Relaxed structures from a DFT study of interstitial H near the interface of SiO2 on Si0.75Ge0.25(001) strained to Si

They can include metastable forms and reference structures, such as a clean host or a free molecule. Learned potentials proposed many of the starting structures, and made any amorphous part.

A periodic cell (Ge20H7O69Si113, net moment 1 μB), relaxed in r2SCAN:
209
Lattice="10.8886 0 0 0 10.8886 0 0.5327 0.1803 30.2467" pbc="T T T"
O 2.801 8.21 0.145
O 8.317 2.723 0.239
Si 4.386 4.124 0.626
Si 1.643 7.114 0.585
Si 3.922 9.333 0.619
Si 1.269 1.293 0.696
Si 7.431 7.398 0.733
Si 9.121 9.117 0.722
Si 7.237 1.58 0.751
Si 9.432 3.794 0.825
Si 2.798 5.425 1.835
Si 8.307 5.549 1.939
Si 0.069 8.218 1.942
Si 5.566 8.217 1.93
Si 2.813 0.057 1.956
Si 5.67 2.786 2.041
Si 8.278 10.863 2.08
Si 0.038 2.622 2.166
Si 4.187 6.789 3.242
Si 4.202 1.419 3.31
Si 1.49 4.083 3.311
Si 1.435 9.572 3.311
Si 6.986 4.186 3.367
Si 9.685 6.82 3.361
Si 6.839 9.564 3.394
Si 9.599 1.293 3.505
Si 2.829 8.186 4.606
Si 2.867 2.773 4.703
Si 8.303 2.8 4.739
Ge 5.523 5.467 4.731
Si 8.284 8.2 4.698
Ge 5.494 0.038 4.771
Ge 0.127 5.426 4.75
Ge 0.107 10.833 4.831
Ge 1.506 1.405 6.141
Ge 6.917 1.463 6.123
Si 4.184 4.096 6.146
Ge 1.526 6.851 6.118
Ge 6.939 6.855 6.14
Si 4.103 9.513 6.083
Si 9.652 4.074 6.171
Si 9.596 9.483 6.185
Si 8.29 0.072 7.478
Si 5.541 2.773 7.54
Si 8.296 5.44 7.522
Si 2.865 5.46 7.534
Si 5.464 8.201 7.453
Si 11 8.168 7.532
Si 2.837 10.883 7.52
Si 11.008 2.737 7.551
Si 6.651 9.798 8.633
Si 4.161 1.409 8.86
Si 9.636 1.376 8.915
Si 1.531 4.06 8.891
Si 6.951 4.085 8.898
Si 9.72 6.729 8.877
Si 4.204 6.839 8.909
Si 1.483 9.519 8.885
H 7.583 8.805 9.546
Ge 5.47 0.079 10.287
Si 8.306 2.749 10.295
Si 2.884 2.751 10.271
Ge 5.581 5.443 10.286
Ge 11.042 5.365 10.285
Si 2.852 8.199 10.277
Ge 11.004 10.863 10.291
Si 8.558 7.913 10.471
Ge 1.55 1.363 11.684
Ge 6.909 1.41 11.707
Si 9.67 4.048 11.718
Si 4.236 4.066 11.698
Ge 1.531 6.781 11.684
Si 9.678 9.482 11.719
Si 4.176 9.551 11.686
Ge 6.981 6.754 11.773
Si 5.577 8.232 13.008
Si 8.234 10.811 12.996
Si 11.055 2.702 13.059
Si 2.933 5.424 13.079
Si 10.988 8.091 13.056
Si 2.876 10.889 13.143
Si 5.555 2.775 13.169
Si 8.353 5.38 13.15
Si 9.623 1.27 14.263
Si 1.573 4.047 14.418
Si 4.292 6.876 14.386
Si 1.465 9.413 14.357
Si 6.899 9.516 14.445
Si 6.993 4.095 14.549
Si 9.667 6.784 14.519
Si 4.202 1.409 14.564
Si 10.917 10.734 15.601
Si 8.4 2.621 15.733
Si 2.846 8.144 15.737
Ge 11.115 5.401 15.836
Si 8.291 8.204 15.819
Ge 5.789 5.726 15.86
Ge 5.601 10.914 15.916
Si 3.043 2.96 15.953
O 1.084 0.887 16.302
Si 10.098 3.609 17.002
Si 4.226 4.586 17.095
Si 1.839 6.56 17.148
Si 3.987 9.612 17.116
Si 9.44 9.738 17.113
Si 7.324 1.14 17.18
Si 0.829 1.996 17.456
O 2.34 2.607 17.456
Ge 6.955 7.17 17.515
O 3.046 5.582 17.675
O 8.384 10.875 17.679
H 3.048 10.535 17.813
O 5.04 3.954 18.356
H 9.667 3.976 18.363
O 10.02 8.949 18.431
O 6.828 1.991 18.482
O 1.128 7.196 18.468
Si 5.364 8.566 18.63
O 0.33 1.191 18.771
Si 6.341 3.394 19.125
O 7.566 4.466 19.163
O 9.608 6.405 19.209
Si 10.652 7.658 19.191
Si 8.025 6.02 19.392
O 5.966 9.853 19.479
O 4.765 7.537 19.77
Si 10.93 1.235 20.357
O 5.861 3.115 20.626
O 9.339 1.181 20.719
O 11.051 8.132 20.685
O 0.677 2.61 20.886
O 4.654 0.798 21.019
O 7.75 6.333 20.976
Si 5.649 10.418 20.97
O 0.708 10.778 20.985
O 3.265 2.985 21.228
Si 4.564 7.678 21.377
Si 4.718 2.354 21.471
O 1.591 4.978 21.622
Si 10.938 9.442 21.628
O 7.042 10.91 21.599
O 3.037 7.282 21.725
Si 8.602 0.264 21.849
Si 1.787 3.358 21.782
O 4.936 9.207 21.79
O 9.355 9.719 21.873
O 5.518 6.676 22.2
Si 7.016 6.118 22.411
Si 2.328 6.083 22.548
O 6.993 4.56 22.871
O 5.201 2.541 23.008
O 0.785 9.172 23.032
O 8.755 0.984 23.28
O 1.53 2.83 23.285
O 3.474 5.256 23.338
O 7.697 6.981 23.602
O 1.337 6.694 23.66
Si 6.203 3.513 23.836
H 1.979 3.242 24.031
Si 0.659 8.059 24.194
O 10.013 7.741 24.491
Si 8.092 1.218 24.727
O 7.206 2.572 24.682
O 5.341 4.383 24.897
Si 3.918 5.135 24.877
Si 8.572 7.227 24.94
O 7.186 10.808 25.132
O 2.744 4.22 25.534
O 1.35 8.601 25.532
O 4.033 6.592 25.552
O 8.7 5.82 25.747
O 9.314 1.441 25.759
O 7.952 8.378 25.907
O 5.433 8.843 25.935
Si 6.877 9.57 26.142
H 2.807 10.604 26.061
O 0.746 2.713 26.373
Si 4.537 7.68 26.644
Si 2.136 9.447 26.662
Si 2.023 3.588 26.834
Si 10.15 2.253 26.87
O 9.345 3.623 27.216
Si 8.954 5.2 27.223
O 3.25 8.424 27.289
O 3.1 2.635 27.566
O 5.27 4.174 27.646
O 6.914 10.205 27.639
O 1.617 4.808 27.802
O 5.399 6.854 27.75
O 1.089 9.979 27.779
O 10.166 6.049 27.916
O 5.356 1.467 27.958
O 10.355 1.218 28.106
O 7.59 5.368 28.067
Si 4.551 2.839 28.242
Si 6.006 5.464 28.325
Si 6.141 0.255 28.708
Si 0.567 5.555 28.774
Si 11.014 10.787 28.795
O 9.894 9.771 29.391
O 1.367 6.761 29.494
H 7.672 7.35 29.546
O 5.09 10.217 29.525
O 7.208 0.961 29.688
O 4.4 3.133 29.83
O 10.909 4.478 29.839
H 2.314 2.414 29.944
O 5.74 5.387 29.93
O 0.944 0.347 30.111

A periodic cell (Ge20H7O69Si113, charge +1), relaxed in r2SCAN:
209
Lattice="10.8886 0 0 0 10.8886 0 0.5327 0.1803 30.2467" pbc="T T T"
O 2.814 8.196 0.147
O 8.329 2.708 0.24
Si 4.399 4.112 0.618
Si 1.655 7.1 0.577
Si 3.936 9.319 0.614
Si 1.277 1.276 0.695
Si 7.25 1.563 0.742
Si 7.446 7.37 0.742
Si 9.136 9.095 0.722
Si 9.445 3.778 0.821
Si 2.808 5.412 1.826
Si 0.089 8.2 1.944
Si 5.577 8.199 1.927
Si 2.826 0.039 1.955
Si 5.679 2.765 2.032
Si 8.318 5.52 1.951
Si 8.288 10.841 2.072
Si 0.049 2.608 2.165
Si 4.196 6.771 3.237
Si 4.215 1.403 3.309
Si 1.502 4.072 3.304
Si 1.461 9.552 3.317
Si 6.996 4.143 3.376
Si 9.698 6.803 3.357
Si 6.848 9.549 3.389
Si 9.612 1.265 3.492
Si 2.855 8.168 4.624
Si 8.307 2.738 4.749
Si 2.875 2.759 4.694
Ge 0.138 5.411 4.743
Ge 5.524 5.437 4.717
Si 8.293 8.184 4.687
Ge 0.123 10.818 4.821
Ge 5.507 10.909 4.772
Ge 1.517 1.393 6.133
Si 9.664 4.035 6.14
Si 4.188 4.076 6.141
Ge 1.532 6.836 6.118
Ge 6.935 6.832 6.111
Si 4.131 9.502 6.103
Ge 6.931 1.407 6.164
Si 9.606 9.474 6.167
Si 11.015 2.722 7.542
Si 5.545 2.754 7.536
Si 2.865 5.445 7.526
Si 8.285 5.389 7.463
Si 5.507 8.18 7.474
Si 10.995 8.162 7.518
Si 2.838 10.872 7.516
Si 8.302 10.88 7.532
Si 9.657 6.724 8.81
Si 6.854 9.547 8.827
Si 4.182 1.38 8.858
Si 9.636 1.376 8.913
Si 1.512 4.071 8.882
Si 6.947 4.079 8.886
Si 4.199 6.832 8.896
Si 1.48 9.511 8.885
Si 8.091 7.96 10.026
Si 2.909 2.768 10.257
Si 8.303 2.755 10.286
Ge 5.581 5.45 10.277
Ge 11 5.397 10.269
Si 2.856 8.205 10.27
Ge 0.188 10.943 10.289
Ge 5.514 10.911 10.266
H 9.189 8.969 10.591
Ge 1.588 1.427 11.706
Ge 6.883 1.431 11.684
Si 4.233 4.087 11.698
Si 9.66 4.061 11.707
Ge 1.522 6.791 11.658
Si 4.162 9.572 11.684
Ge 6.965 6.82 11.759
Si 9.805 9.686 11.862
Si 5.546 8.256 13.018
Si 8.18 10.869 13.031
Si 11.047 2.734 13.064
Si 2.914 5.44 13.074
Si 8.357 5.422 13.12
Si 10.984 8.072 13.06
Si 2.877 10.916 13.149
Si 5.543 2.791 13.167
Si 9.615 1.307 14.275
Si 1.447 9.444 14.347
Si 1.562 4.069 14.426
Si 4.271 6.888 14.387
Si 6.981 4.138 14.522
Si 9.646 6.8 14.534
Si 6.876 9.525 14.462
Si 4.197 1.43 14.576
Si 10.903 10.758 15.605
Si 8.383 2.666 15.731
Si 2.824 8.166 15.728
Ge 11.102 5.418 15.844
Si 8.275 8.225 15.832
Ge 5.776 5.748 15.858
Ge 5.585 10.931 15.929
Si 3.032 2.98 15.961
O 1.077 0.911 16.292
Si 10.09 3.626 17.012
Si 4.216 4.607 17.1
Si 1.824 6.585 17.149
Si 3.965 9.627 17.119
Si 9.429 9.763 17.121
Si 7.307 1.169 17.177
Si 0.82 2.007 17.463
O 2.329 2.626 17.458
Ge 6.942 7.184 17.523
O 3.037 5.612 17.663
O 8.378 10.912 17.663
H 3.023 10.553 17.805
O 5.03 3.983 18.358
H 9.658 3.995 18.37
O 10.005 8.972 18.433
O 6.81 2.017 18.473
O 1.114 7.227 18.459
Si 5.346 8.579 18.634
O 11.206 1.19 18.763
Si 6.328 3.416 19.133
O 7.558 4.482 19.153
O 9.599 6.426 19.196
Si 10.641 7.681 19.197
Si 8.021 6.031 19.402
O 5.947 9.872 19.465
O 4.761 7.543 19.767
Si 10.928 1.244 20.359
O 5.85 3.131 20.629
O 9.338 1.191 20.718
O 11.047 8.149 20.685
O 0.681 2.626 20.86
O 4.652 0.809 21.015
O 7.752 6.338 20.98
Si 5.646 10.429 20.968
O 0.711 10.791 20.984
O 3.26 2.992 21.238
Si 4.564 7.683 21.38
Si 4.713 2.362 21.48
O 1.59 4.99 21.615
Si 10.941 9.457 21.637
O 7.045 10.916 21.581
O 3.038 7.287 21.724
Si 1.779 3.37 21.779
O 4.939 9.213 21.782
Si 8.601 0.275 21.851
O 9.359 9.733 21.877
O 5.522 6.68 22.196
Si 7.017 6.119 22.42
Si 2.328 6.088 22.549
O 6.993 4.559 22.872
O 5.205 2.541 23.012
O 0.792 9.18 23.034
O 8.746 0.997 23.279
O 1.497 2.841 23.275
O 3.472 5.257 23.337
O 7.7 6.981 23.605
O 1.338 6.7 23.66
Si 6.206 3.514 23.843
H 1.951 3.235 24.027
Si 0.664 8.066 24.197
O 10.016 7.749 24.487
Si 8.088 1.217 24.732
O 7.204 2.573 24.694
O 5.342 4.387 24.898
Si 3.914 5.131 24.878
Si 8.58 7.226 24.941
O 7.186 10.803 25.129
O 2.745 4.206 25.529
O 1.355 8.605 25.535
O 4.023 6.585 25.559
O 8.716 5.816 25.746
O 9.312 1.431 25.766
O 7.957 8.372 25.91
O 5.436 8.833 25.93
Si 6.879 9.562 26.136
H 2.814 10.607 26.068
O 0.75 2.696 26.376
Si 4.538 7.674 26.643
Si 2.144 9.448 26.665
Si 2.026 3.575 26.83
Si 10.152 2.243 26.873
O 9.354 3.617 27.222
Si 8.961 5.194 27.22
O 3.257 8.425 27.294
O 3.103 2.626 27.569
O 5.274 4.166 27.647
O 6.917 10.193 27.636
O 1.62 4.796 27.799
O 5.399 6.848 27.753
O 1.1 9.975 27.789
O 10.168 6.041 27.926
O 5.363 1.459 27.96
O 10.356 1.209 28.115
O 7.595 5.363 28.061
Si 4.556 2.83 28.238
Si 6.011 5.457 28.319
Si 6.149 0.245 28.701
Si 0.574 5.545 28.77
Si 11.018 10.778 28.798
O 9.904 9.752 29.396
O 1.377 6.75 29.492
O 5.101 10.21 29.528
H 7.692 7.314 29.556
O 7.219 0.946 29.684
O 4.408 3.121 29.83
O 10.924 4.471 29.847
H 2.327 2.395 29.944
O 5.752 5.377 29.928
O 0.938 0.335 30.125

A periodic cell (Ge20H7O69Si113, charge +1), relaxed in r2SCAN:
209
Lattice="10.8886 0 0 0 10.8886 0 0.5327 0.1803 30.2467" pbc="T T T"
O 2.831 8.203 0.144
O 8.343 2.716 0.237
Si 4.416 4.119 0.612
Si 1.672 7.107 0.573
Si 3.951 9.326 0.609
Si 1.294 1.282 0.687
Si 7.263 1.571 0.739
Si 7.47 7.378 0.731
Si 9.157 9.102 0.717
Si 9.46 3.785 0.817
Si 2.828 5.42 1.822
Si 8.335 5.528 1.946
Si 0.11 8.209 1.943
Si 5.601 8.208 1.914
Si 2.841 0.047 1.951
Si 5.695 2.776 2.032
Si 8.305 10.848 2.064
Si 0.066 2.613 2.157
Si 4.227 6.779 3.225
Si 4.229 1.411 3.305
Si 1.52 4.075 3.293
Si 9.715 6.812 3.349
Si 1.484 9.56 3.32
Si 7.013 4.155 3.375
Si 6.865 9.557 3.383
Si 9.63 1.27 3.484
Si 2.904 8.184 4.613
Si 8.321 2.74 4.739
Si 2.892 2.767 4.691
Ge 0.155 5.414 4.728
Ge 5.546 5.452 4.721
Si 8.312 8.193 4.681
Ge 0.138 10.825 4.821
Ge 5.522 10.915 4.767
Ge 1.536 1.398 6.13
Si 9.689 4.029 6.125
Si 4.209 4.083 6.138
Ge 1.585 6.826 6.075
Ge 6.957 6.856 6.118
Si 4.171 9.505 6.121
Ge 6.944 1.412 6.158
Si 9.614 9.483 6.168
Si 8.287 5.373 7.443
Si 0.144 2.725 7.541
Si 5.56 2.762 7.534
Si 2.888 5.45 7.525
Si 0.19 8.186 7.457
Si 5.55 8.193 7.518
Si 2.859 10.881 7.515
Si 8.312 10.898 7.538
Si 9.882 6.577 8.64
Si 4.176 1.408 8.859
Si 9.647 1.386 8.909
Si 1.538 4.064 8.879
Si 6.957 4.083 8.899
Si 4.207 6.841 8.902
Si 1.499 9.527 8.886
Si 6.858 9.612 8.874
H 8.898 7.532 9.429
Ge 5.49 0.074 10.287
Si 2.889 2.752 10.274
Si 8.305 2.752 10.292
Ge 5.569 5.446 10.277
Ge 11.05 5.376 10.303
Si 2.863 8.214 10.274
Ge 11.01 10.884 10.282
Si 8.067 8.404 10.462
Ge 1.534 1.391 11.689
Ge 6.888 1.442 11.714
Si 4.22 4.085 11.702
Si 9.642 4.071 11.714
Ge 1.525 6.823 11.682
Si 9.639 9.547 11.708
Si 4.157 9.587 11.694
Ge 6.917 6.809 11.763
Si 10.94 8.109 13.032
Si 5.524 8.262 13.041
Si 8.211 10.867 13.025
Si 11.037 2.738 13.06
Si 2.91 5.45 13.08
Si 8.343 5.443 13.126
Si 2.853 10.923 13.149
Si 5.536 2.805 13.177
Si 9.602 1.325 14.282
Si 1.416 9.45 14.333
Si 1.554 4.074 14.421
Si 4.247 6.901 14.406
Si 6.971 4.154 14.529
Si 9.647 6.817 14.527
Si 6.877 9.545 14.454
Si 4.184 1.437 14.573
Si 10.892 10.773 15.603
Si 8.37 2.68 15.735
Si 2.793 8.182 15.729
Ge 11.093 5.424 15.837
Si 8.271 8.238 15.826
Ge 5.767 5.765 15.864
Ge 5.574 10.937 15.925
Si 3.026 2.991 15.958
O 1.076 0.918 16.29
Si 10.081 3.635 17.012
Si 4.207 4.618 17.101
Si 1.811 6.593 17.148
Si 3.95 9.635 17.116
Si 9.421 9.776 17.12
Si 7.294 1.179 17.177
Si 0.814 2.016 17.458
O 2.32 2.639 17.455
Ge 6.938 7.201 17.52
O 3.026 5.622 17.661
O 8.365 10.921 17.663
H 3.018 10.567 17.809
O 5.017 3.991 18.361
H 9.661 4.01 18.372
O 9.998 8.985 18.432
O 6.797 2.025 18.475
O 1.103 7.232 18.46
Si 5.338 8.589 18.631
O 11.203 1.2 18.76
Si 6.318 3.427 19.131
O 7.548 4.493 19.146
O 9.589 6.438 19.194
Si 10.631 7.692 19.195
Si 8.011 6.042 19.396
O 5.935 9.884 19.46
O 4.761 7.551 19.767
Si 10.926 1.253 20.355
O 5.846 3.146 20.63
O 9.336 1.199 20.714
O 11.038 8.159 20.684
O 0.679 2.633 20.86
O 4.652 0.821 21.02
O 7.745 6.347 20.976
Si 5.642 10.438 20.966
O 0.709 10.799 20.98
O 3.258 3 21.243
Si 4.564 7.693 21.38
Si 4.713 2.373 21.483
O 1.587 4.998 21.613
Si 10.94 9.467 21.635
O 7.045 10.92 21.576
O 3.037 7.296 21.722
Si 8.599 0.285 21.848
Si 1.775 3.378 21.778
O 4.937 9.223 21.782
O 9.36 9.745 21.886
O 5.52 6.691 22.2
Si 7.016 6.129 22.417
Si 2.328 6.096 22.545
O 6.996 4.569 22.871
O 5.208 2.551 23.015
O 0.8 9.188 23.028
O 8.74 1.016 23.273
O 1.492 2.853 23.276
O 3.473 5.264 23.332
O 7.703 6.989 23.602
O 1.341 6.707 23.659
Si 6.209 3.525 23.843
H 1.95 3.248 24.025
Si 0.669 8.075 24.191
O 10.02 7.763 24.481
Si 8.091 1.231 24.73
O 7.206 2.586 24.699
O 5.346 4.402 24.896
Si 3.917 5.143 24.872
Si 8.586 7.236 24.935
O 7.193 10.814 25.129
O 2.751 4.217 25.527
O 1.361 8.612 25.53
O 4.028 6.598 25.552
O 8.729 5.827 25.74
O 9.319 1.444 25.759
O 7.963 8.38 25.907
O 5.444 8.844 25.928
Si 6.888 9.571 26.133
H 2.825 10.614 26.054
O 0.76 2.704 26.375
Si 4.545 7.684 26.638
Si 2.154 9.457 26.654
Si 2.035 3.583 26.827
Si 10.16 2.252 26.868
O 9.364 3.627 27.218
Si 8.972 5.205 27.214
O 3.265 8.435 27.29
O 3.114 2.635 27.565
O 5.286 4.174 27.642
O 6.93 10.201 27.635
O 5.406 6.856 27.747
O 1.632 4.804 27.797
O 1.112 9.99 27.778
O 10.18 6.051 27.923
O 5.375 1.468 27.953
O 10.361 1.218 28.109
O 7.606 5.375 28.055
Si 4.569 2.838 28.232
Si 6.022 5.467 28.312
Si 6.16 0.255 28.696
Si 0.586 5.554 28.766
Si 11.03 10.789 28.789
O 9.921 9.758 29.39
O 1.389 6.758 29.491
H 7.716 7.323 29.546
O 5.112 10.221 29.524
O 7.229 0.957 29.682
O 4.424 3.127 29.826
O 10.938 4.481 29.844
H 2.348 2.402 29.939
O 5.766 5.386 29.923
O 0.953 0.345 30.116

A periodic cell (Ge20H7O69Si113, charge +1), relaxed in r2SCAN:
209
Lattice="10.8886 0 0 0 10.8886 0 0.5327 0.1803 30.2467" pbc="T T T"
O 2.812 8.206 0.147
O 8.327 2.719 0.239
Si 4.396 4.121 0.616
Si 1.653 7.109 0.575
Si 3.933 9.329 0.61
Si 1.275 1.288 0.691
Si 7.247 1.575 0.742
Si 7.445 7.386 0.736
Si 9.133 9.111 0.722
Si 9.443 3.788 0.82
Si 2.807 5.421 1.827
Si 2.824 0.052 1.949
Si 8.318 5.536 1.946
Si 0.085 8.212 1.94
Si 5.576 8.21 1.922
Si 5.68 2.781 2.033
Si 8.288 10.858 2.074
Si 0.046 2.617 2.165
Si 4.199 6.782 3.236
Si 4.21 1.418 3.302
Si 1.499 4.081 3.304
Si 1.456 9.566 3.31
Si 6.995 4.165 3.373
Si 9.699 6.814 3.355
Si 6.848 9.559 3.384
Si 9.609 1.285 3.5
Si 2.845 8.175 4.612
Si 2.875 2.771 4.694
Ge 0.136 5.42 4.744
Ge 5.529 5.456 4.724
Si 8.294 8.197 4.684
Ge 5.502 0.032 4.76
Si 8.313 2.777 4.751
Ge 0.123 10.83 4.821
Ge 1.512 1.409 6.132
Ge 6.916 1.439 6.137
Si 4.19 4.09 6.141
Ge 1.535 6.841 6.114
Ge 6.948 6.85 6.121
Si 4.11 9.522 6.084
Si 9.658 4.072 6.165
Si 9.614 9.473 6.167
Si 5.474 8.183 7.449
Si 8.332 0.052 7.49
Si 11.015 2.739 7.545
Si 5.545 2.77 7.539
Si 8.29 5.432 7.513
Si 2.87 5.454 7.53
Si 11.015 8.168 7.522
Si 2.834 10.887 7.516
Si 6.697 9.763 8.664
Si 4.162 1.409 8.856
Si 9.648 1.389 8.922
Si 1.526 4.065 8.888
Si 6.952 4.082 8.898
Si 9.712 6.739 8.855
Si 4.201 6.837 8.912
Si 1.487 9.52 8.883
H 7.461 8.679 9.543
Ge 5.48 0.076 10.3
Si 2.881 2.748 10.278
Si 8.306 2.755 10.296
Ge 5.576 5.435 10.284
Ge 11.037 5.376 10.292
Si 2.849 8.201 10.277
Ge 11.016 10.873 10.287
Si 8.526 7.933 10.459
Ge 1.549 1.369 11.695
Ge 6.909 1.427 11.714
Si 9.669 4.05 11.723
Si 4.227 4.069 11.704
Ge 1.53 6.789 11.688
Si 4.17 9.549 11.691
Si 9.655 9.517 11.704
Ge 6.961 6.754 11.78
Si 10.965 8.091 13.045
Si 5.568 8.237 13.023
Si 8.217 10.825 13.012
Si 11.052 2.707 13.068
Si 2.923 5.428 13.086
Si 2.874 10.895 13.149
Si 5.545 2.781 13.177
Si 8.357 5.383 13.157
Si 9.613 1.282 14.271
Si 1.442 9.425 14.346
Si 1.565 4.053 14.427
Si 4.28 6.878 14.393
Si 9.658 6.792 14.529
Si 6.89 9.522 14.459
Si 4.196 1.414 14.574
Si 6.98 4.108 14.552
Si 10.906 10.745 15.607
Si 8.389 2.635 15.739
Si 2.823 8.149 15.727
Ge 11.105 5.404 15.843
Si 8.284 8.213 15.829
Ge 5.782 5.739 15.869
Ge 5.588 10.918 15.927
Si 3.037 2.967 15.962
O 1.079 0.902 16.29
Si 10.091 3.613 17.012
Si 4.219 4.594 17.104
Si 3.965 9.613 17.113
Si 9.434 9.748 17.124
Si 7.311 1.149 17.187
Si 1.827 6.568 17.152
Si 0.824 1.997 17.462
O 2.333 2.612 17.459
Ge 6.95 7.178 17.526
O 3.038 5.594 17.669
O 8.376 10.887 17.675
H 3.025 10.54 17.801
O 5.034 3.965 18.36
H 9.658 3.984 18.369
O 10.011 8.957 18.436
O 6.815 2.002 18.481
O 1.119 7.211 18.464
Si 5.347 8.571 18.632
O 11.211 1.18 18.763
Si 6.333 3.404 19.136
O 7.56 4.473 19.157
O 9.604 6.413 19.204
Si 10.646 7.668 19.201
Si 8.025 6.022 19.403
O 5.941 9.867 19.463
O 4.759 7.537 19.766
Si 10.932 1.235 20.357
O 5.855 3.123 20.633
O 9.341 1.183 20.716
O 11.049 8.14 20.689
O 0.685 2.616 20.862
O 4.654 0.804 21.023
O 7.751 6.334 20.981
Si 5.645 10.422 20.968
O 0.714 10.782 20.985
O 3.264 2.989 21.239
Si 4.562 7.678 21.378
Si 4.716 2.357 21.483
O 1.589 4.983 21.615
Si 10.943 9.449 21.639
O 7.047 10.904 21.578
O 3.035 7.283 21.723
Si 8.602 0.269 21.849
Si 1.781 3.364 21.778
O 4.938 9.206 21.782
O 9.362 9.728 21.883
O 5.518 6.673 22.194
Si 7.014 6.117 22.418
Si 2.326 6.083 22.547
O 6.994 4.558 22.874
O 5.206 2.54 23.016
O 0.795 9.174 23.036
O 8.742 0.998 23.275
O 1.502 2.836 23.276
O 3.472 5.255 23.336
O 7.692 6.983 23.605
O 1.337 6.693 23.661
Si 6.206 3.515 23.844
H 1.955 3.237 24.026
Si 0.662 8.059 24.196
O 10.012 7.744 24.482
Si 8.089 1.221 24.729
O 7.206 2.577 24.697
O 5.343 4.39 24.899
Si 3.916 5.135 24.876
Si 8.575 7.227 24.939
O 7.188 10.808 25.13
O 2.747 4.213 25.532
O 1.346 8.594 25.54
O 4.026 6.591 25.554
O 8.709 5.819 25.746
O 9.316 1.436 25.76
O 7.957 8.376 25.909
O 5.437 8.84 25.93
Si 6.881 9.567 26.136
H 2.804 10.604 26.053
O 0.75 2.705 26.374
Si 4.538 7.68 26.64
Si 2.139 9.446 26.659
Si 2.026 3.581 26.83
Si 10.152 2.249 26.868
O 9.351 3.621 27.22
Si 8.958 5.198 27.219
O 3.257 8.429 27.291
O 3.102 2.632 27.57
O 5.272 4.173 27.647
O 6.92 10.199 27.637
O 5.401 6.854 27.749
O 1.621 4.802 27.801
O 1.099 9.979 27.786
O 10.168 6.046 27.922
O 5.364 1.466 27.958
O 10.356 1.216 28.11
O 7.595 5.368 28.065
Si 4.556 2.836 28.237
Si 6.01 5.464 28.318
Si 6.149 0.252 28.699
Si 0.573 5.552 28.768
Si 11.019 10.786 28.792
O 9.903 9.764 29.395
O 1.374 6.759 29.491
O 5.1 10.217 29.525
H 7.692 7.33 29.551
O 7.216 0.953 29.687
O 4.409 3.127 29.831
O 10.924 4.481 29.847
H 2.324 2.413 29.946
O 5.747 5.387 29.927
O 0.941 0.345 30.119
